Relaxed structures: Fm-3m Au(110) on I-42m Cu2ZnSiTe4(110)

4 cells of Au(110) on 1 of Cu2ZnSiTe4(110), with [1-11] along [1-11]; the film is strained by +2.4% and +1.9% in the plane and −2.5% along its normal. The learned potential PET-MAD placed the film on the substrate, for up to three pairs of terminations. DFT then relaxed up to 6 Å on each side of the interface, with the rest of the substrate held and the rest of the film rigid, and the same atoms of each slab alone.

The interface (32 Au, 12 Cu, 6 Si, 24 Te and 6 Zn atoms), relaxed in r2SCAN+rVV10:
80
Lattice="7.2658 0 0 -2.39 6.8615 0 0 0 50.4" pbc="T T F"
Te 6.455 0.955 7.295
Cu 4.232 0.491 8.072
Te 5.097 4.313 9.224
Si 4.808 6.844 9.425
Te 2.399 0.799 9.626
Zn 2.889 3.329 10.091
Cu 5.925 3.469 11.496
Te 6.083 0.899 11.56
Cu 3.716 0.01 11.668
Te 1.147 4.329 11.739
Zn 0 0 13.739
Te 2.51 0.881 13.739
Si 2.438 3.431 13.739
Te 4.87 4.201 13.739
Cu 3.633 0 15.843
Cu -1.195 3.431 15.843
Te 1.186 4.321 15.775
Te 6.014 0.89 15.911
Si 0 0 17.948
Te 2.432 0.77 17.948
Zn 2.438 3.431 17.948
Te 4.948 4.312 17.948
Te 6.014 0.89 19.984
Cu 3.633 0 20.052
Cu -1.195 3.431 20.052
Te 1.186 4.321 20.12
Zn 0 0 22.156
Te 2.51 0.881 22.156
Si 2.438 3.431 22.156
Te 4.87 4.201 22.156
Te 1.186 4.321 24.193
Cu 3.633 0 24.261
Te 6.014 0.89 24.328
Cu -1.195 3.431 24.261
Si 0 0 26.365
Te 2.432 0.77 26.365
Zn 2.438 3.431 26.365
Te 4.948 4.312 26.365
Cu -1.122 3.373 28.391
Te 1.194 4.393 28.41
Cu 3.62 0.086 28.506
Te 6.054 0.847 28.468
Si 2.538 3.488 30.335
Te 4.965 4.169 30.54
Te 2.366 0.97 30.602
Zn 6.971 0.766 31.216
Te 1.158 4.778 32.04
Cu 5.075 2.143 32.162
Au 3.051 6.565 33.021
Au 2.842 1.192 33.317
Au 0.202 2.559 33.268
Au 5.049 4.558 33.351
Au 0.353 0.224 34.668
Au 2.604 3.763 34.662
Au 0.249 5.429 34.747
Au 5.096 2.016 34.801
Au 2.66 1.175 36.106
Au 0.238 2.854 36.129
Au 5.058 4.589 36.123
Au 2.67 6.286 36.062
Au 0.198 0.297 37.506
Au 5.062 2.009 37.544
Au 2.639 3.741 37.505
Au 0.23 5.457 37.528
Au 2.628 1.159 38.925
Au 0.214 2.874 38.925
Au 5.066 4.59 38.925
Au 2.652 6.305 38.925
Au 0.203 0.3 40.28
Au 5.054 2.015 40.28
Au 2.64 3.731 40.28
Au 0.226 5.446 40.28
Au 2.63 1.154 41.875
Au 0.216 2.87 41.875
Au 5.068 4.585 41.875
Au 2.654 6.301 41.875
Au 0.206 0.296 43.042
Au 5.058 2.011 43.042
Au 2.644 3.727 43.042
Au 0.23 5.442 43.042

The slab of I-42m Cu2ZnSiTe4(110) alone (12 Cu, 6 Si, 24 Te and 6 Zn atoms), relaxed in r2SCAN+rVV10:
48
Lattice="7.2658 0 0 -2.39 6.8615 0 0 0 38.4" pbc="T T F"
Te 6.455 0.955 6.54
Cu 4.232 0.491 7.317
Te 5.097 4.313 8.47
Si 4.808 6.844 8.67
Te 2.399 0.799 8.871
Zn 2.889 3.329 9.336
Cu 5.925 3.469 10.741
Te 6.083 0.899 10.805
Cu 3.716 0.01 10.913
Te 1.147 4.329 10.985
Zn 0 0 12.984
Te 2.51 0.881 12.984
Si 2.438 3.431 12.984
Te 4.87 4.201 12.984
Te 1.186 4.321 15.021
Cu 3.633 0 15.088
Cu -1.195 3.431 15.088
Te 6.014 0.89 15.156
Si 0 0 17.193
Te 2.432 0.77 17.193
Zn 2.438 3.431 17.193
Te 4.948 4.312 17.193
Te 6.014 0.89 19.229
Cu 3.633 0 19.297
Cu -1.195 3.431 19.297
Te 1.186 4.321 19.365
Zn 0 0 21.401
Te 2.51 0.881 21.401
Si 2.438 3.431 21.401
Te 4.87 4.201 21.401
Te 1.186 4.321 23.438
Cu 3.633 0 23.506
Cu -1.195 3.431 23.506
Te 6.014 0.89 23.573
Si 0 0 25.61
Te 2.432 0.77 25.61
Zn 2.438 3.431 25.61
Te 4.948 4.312 25.61
Te 5.999 0.954 27.603
Te 1.246 4.357 27.736
Cu 3.559 0.059 27.805
Cu 5.993 3.601 27.824
Zn -1.945 6.719 29.246
Si 2.365 3.401 29.859
Cu -0.086 3.513 29.919
Te 2.68 0.86 30.04
Te 4.799 4.316 30.073
Te 1.249 4.226 31.865

The strained slab of Fm-3m Au(110) alone (32 Au atoms), relaxed in r2SCAN+rVV10:
32
Lattice="7.2658 0 0 -2.39 6.8615 0 0 0 23.04" pbc="T T F"
Au 2.604 1.181 6.722
Au 0.19 2.897 6.722
Au 5.042 4.612 6.722
Au 2.628 6.327 6.722
Au 0.177 0.324 7.924
Au 5.029 2.039 7.924
Au 2.615 3.755 7.924
Au 0.201 5.47 7.924
Au 2.601 1.182 9.488
Au 0.187 2.898 9.488
Au 5.039 4.613 9.488
Au 2.625 6.329 9.488
Au 0.175 0.325 10.803
Au 5.027 2.04 10.803
Au 2.613 3.756 10.803
Au 0.199 5.471 10.803
Au 2.601 1.182 12.251
Au 0.187 2.898 12.251
Au 5.039 4.613 12.251
Au 2.625 6.329 12.251
Au 0.175 0.323 13.607
Au 5.027 2.039 13.607
Au 2.613 3.754 13.607
Au 0.199 5.469 13.607
Au 2.603 1.178 15.202
Au 0.189 2.893 15.202
Au 5.041 4.609 15.202
Au 2.627 6.324 15.202
Au 0.179 0.32 16.369
Au 5.031 2.035 16.369
Au 2.617 3.75 16.369
Au 0.203 5.466 16.369
